Relaxed crystal structures

Hf3SnO8 (P2), relaxed in PBE0:
{"group": "P2", "cell": {"a": 4.88, "b": 5.727, "c": 5.22, "beta": 90.52}, "sites": [["Hf", "1a", 0, 0, 0], ["Hf", "1b", 0, 0.6443, 0.5], ["Hf", "1c", 0.5, 0.4993, 0], ["Sn", "1d", 0.5, 0.149, 0.5], ["O", "2e", 0.2202, 0.7121, 0.8307], ["O", "2e", 0.2307, 0.9261, 0.3299], ["O", "2e", 0.2737, 0.424, 0.3259], ["O", "2e", 0.2761, 0.2108, 0.8246]]}

Hf3SnO8 (P1), relaxed in PBE0:
{"group": "P1", "cell": {"a": 5.136, "b": 5.089, "c": 5.391, "alpha": 89.61, "beta": 97.18, "gamma": 88.41}, "sites": [["Hf", "1a", 0.2238, 0.0419, 0.2918], ["Hf", "1a", 0.7636, 0.9764, 0.7109], ["Hf", "1a", 0.768, 0.5407, 0.2181], ["Sn", "1a", 0.2367, 0.4875, 0.8139], ["O", "1a", 0.0372, 0.7223, 0.5401], ["O", "1a", 0.9121, 0.2205, 0.4342], ["O", "1a", 0.9476, 0.2688, 0.9472], ["O", "1a", 0.037, 0.7702, 0.038], ["O", "1a", 0.4129, 0.2005, 0.6341], ["O", "1a", 0.5493, 0.806, 0.3859], ["O", "1a", 0.5551, 0.7106, 0.8847], ["O", "1a", 0.4326, 0.3167, 0.139]]}

Cs2HfTe3 (C2/c), relaxed in r2SCAN:
{"group": "C2/c", "cell": {"a": 13.905, "b": 10.228, "c": 7.699, "beta": 91.75}, "sites": [["Cs", "8f", 0.1525, 0.1669, 0.2324], ["Hf", "4e", 0, 0.5803, 0.25], ["Te", "4e", 0, 0.843, 0.25], ["Te", "8f", 0.3603, -0.0094, 1.0003]]}
